Relaxed structures: I4/mmm In(001) on P-6m2 MoP(10-10)

1 cell of In(001) on 1 of MoP(10-10), with [010] along [0001]; the film is strained by −2.4% and −3.8% in the plane and +6.7% along its normal. The learned potential PET-MAD placed the film on the substrate, for up to three pairs of terminations. DFT then relaxed up to 6 Å on each side of the interface, with the rest of the substrate held and the rest of the film rigid, and the same atoms of each slab alone.

The interface (5 In, 5 Mo and 5 P atoms), relaxed in r2SCAN+rVV10:
15
Lattice="3.18 0 0 0 3.2292 0 0 0 38.4" pbc="T T F"
Mo 3.179 3.227 6.974
P 1.589 1.611 7.677
Mo 3.179 1.614 9.581
P 1.587 0.001 10.507
Mo 0 0 12.373
P 1.59 1.615 13.305
Mo 0 1.614 15.157
P 1.59 3.228 16.091
Mo 0.001 3.227 17.913
P 1.59 1.613 18.955
In 1.607 1.576 21.63
In 0.031 3.154 24.231
In 1.647 1.528 26.91
In 0.056 3.135 29.381
In 1.646 1.523 31.851

The slab of P-6m2 MoP(10-10) alone (5 Mo and 5 P atoms), relaxed in r2SCAN+rVV10:
10
Lattice="3.18 0 0 0 3.2292 0 0 0 25.6" pbc="T T F"
Mo 3.179 3.227 6.843
P 1.589 1.611 7.546
Mo 3.179 1.614 9.45
P 1.587 0.001 10.375
Mo 0 0 12.242
P 1.59 1.615 13.174
Mo 0 1.615 15.028
P 1.59 0 15.967
Mo 0 0 17.776
P 1.589 1.615 18.825

The strained slab of I4/mmm In(001) alone (5 In atoms), relaxed in r2SCAN+rVV10:
5
Lattice="3.18 0 0 0 3.2292 0 0 0 23.04" pbc="T T F"
In 1.653 1.498 6.479
In 0.064 3.114 9.048
In 1.656 1.502 11.518
In 0.065 3.108 13.989
In 1.655 1.497 16.458
